Relaxed crystal structures

Ba5Ru2O9(O2) (C2/c), relaxed in r2SCAN:
{"group": "C2/c", "cell": {"a": 5.982, "b": 10.311, "c": 18.093, "beta": 91}, "sites": [["Ba", "4e", 0, 0.1645, 0.25], ["Ba", "8f", 0.001, 0.4995, 0.1387], ["Ba", "8f", 0.0061, 0.165, 0.4833], ["Ru", "8f", 0.0051, 0.1677, 0.6739], ["O", "4e", 0, 0.6837, 0.25], ["O", "8f", 0.0091, 0.011, 0.6206], ["O", "8f", 0.1073, 0.4637, 0.5001], ["O", "8f", 0.2209, 0.2435, 0.8872], ["O", "8f", 0.2214, 0.0954, 0.7526], ["O", "8f", 0.2413, 0.2445, 0.6219]]}

BaRuF6 (R-3), relaxed in r2SCAN:
{"group": "R-3", "cell": {"a": 7.398, "c": 7.214}, "sites": [["Ru", "3a", 0, 0, 0], ["Ba", "3b", 0, 0, 0.5], ["F", "18f", 0.071, 0.233, 0.1621]]}

BaRuF5 (P212121), relaxed in r2SCAN:
{"group": "P2_12_12_1", "cell": {"a": 14.207, "b": 5.817, "c": 4.837}, "sites": [["Ba", "4a", 0.5908, 0.5928, 0.0132], ["Ru", "4a", 0.6659, 0.1091, 0.4029], ["F", "4a", 0.7471, 0.1364, 0.74], ["F", "4a", 0.5852, 0.1003, 0.0768], ["F", "4a", 0.5741, 0.3479, 0.5425], ["F", "4a", 0.7412, 0.3622, 0.2518], ["F", "4a", 0.583, 0.8557, 0.5376]]}

LiBaRuF6 (P21/c), relaxed in r2SCAN:
{"group": "P2_1/c", "cell": {"a": 5.536, "b": 10.293, "c": 8.629, "beta": 92.45}, "sites": [["Ba", "4e", 0.3166, 0.6973, -0.0063], ["Li", "4e", 0.2332, 0.0725, 0.1852], ["Ru", "4e", 0.2287, 0.0829, 0.7646], ["F", "4e", 0.5356, 0.0031, 0.6814], ["F", "4e", 0.8941, 0.1426, 0.823], ["F", "4e", 0.1022, 0.9033, 0.7852], ["F", "4e", 0.3789, 0.2586, 0.7472], ["F", "4e", 0.3335, 0.0956, 0.9861], ["F", "4e", 0.1395, 0.1001, 0.5429]]}

KBaRuH6 (I-4m2), relaxed in r2SCAN:
{"group": "I-4m2", "cell": {"a": 5.657, "c": 8.25}, "sites": [["Ru", "2a", 0, 0, 0], ["Ba", "2c", 0, 0.5, 0.25], ["K", "2d", 0, 0.5, 0.75], ["H", "8g", 0.2155, 0.2155, 0], ["H", "4e", 0, 0, 0.2067]]}

Ba2RuTaO6 (Fm-3m), relaxed in r2SCAN:
{"group": "Fm-3m", "cell": {"a": 8.107}, "sites": [["Ba", "8c", 0.25, 0.25, 0.25], ["Ru", "4a", 0, 0, 0], ["Ta", "4b", 0.5, 0.5, 0.5], ["O", "24e", 0.2541, 0, 0]]}

KBaRuF6 (I-4), relaxed in r2SCAN:
{"group": "I-4", "cell": {"a": 5.698, "c": 8.602}, "sites": [["Ru", "2a", 0, 0, 0], ["Ba", "2c", 0, 0.5, 0.25], ["K", "2d", 0, 0.5, 0.75], ["F", "8g", 0.1994, 0.2822, 0.0002], ["F", "4e", 0, 0, 0.2367]]}

BaRuF5 (P212121), relaxed in r2SCAN+U:
{"group": "P2_12_12_1", "cell": {"a": 14.226, "b": 5.842, "c": 4.83}, "sites": [["Ba", "4a", 0.5908, 0.5948, 0.0154], ["Ru", "4a", 0.6655, 0.1113, 0.4059], ["F", "4a", 0.7488, 0.1377, 0.742], ["F", "4a", 0.5843, 0.1027, 0.0794], ["F", "4a", 0.5745, 0.3509, 0.5441], ["F", "4a", 0.7412, 0.3629, 0.2539], ["F", "4a", 0.5827, 0.8582, 0.5402]]}

BaRuF5 (P21/c), relaxed in r2SCAN:
{"group": "P2_1/n", "cell": {"a": 13.795, "b": 5.76, "c": 5.026, "beta": 90.43}, "sites": [["Ba", "4e", 0.8432, 0.3996, 0.5174], ["Ru", "4e", 0.9216, 0.8935, 0.9248], ["F", "4e", 0.0013, 0.8558, 0.2684], ["F", "4e", 0.833, 0.9053, 0.6201], ["F", "4e", 0.8332, 0.1401, 0.068], ["F", "4e", 0.8323, 0.6583, 0.0652], ["F", "4e", -0.008, 0.6343, 0.7509]]}

BaRhF5 (P21/c), no spin, relaxed in r2SCAN:
{"group": "P2_1/n", "cell": {"a": 14.199, "b": 5.763, "c": 4.885, "beta": 89.15}, "sites": [["Ba", "4e", 0.8431, 0.37, 0.5234], ["Rh", "4e", 0.9134, 0.8638, 0.912], ["F", "4e", 0.0017, 0.8845, 0.2351], ["F", "4e", 0.8307, 0.8646, 0.5983], ["F", "4e", 0.8292, 0.1109, 0.0578], ["F", "4e", 0.8282, 0.6212, 0.0508], ["F", "4e", -0.0089, 0.6208, 0.7408]]}

BaRuF5 (P21/c), relaxed in r2SCAN:
{"group": "P2_1/c", "cell": {"a": 5.814, "b": 4.836, "c": 14.616, "beta": 103.67}, "sites": [["Ba", "4e", 0.811, 0.761, 0.091], ["Ru", "4e", 0.3421, 0.1493, 0.1661], ["F", "4e", 0.3597, 0.4865, 0.2471], ["F", "4e", 0.3086, 0.8232, 0.0855], ["F", "4e", 0.0462, 0.2869, 0.0751], ["F", "4e", 0.135, -0.0048, 0.2416], ["F", "4e", 0.543, 0.2878, 0.0825]]}
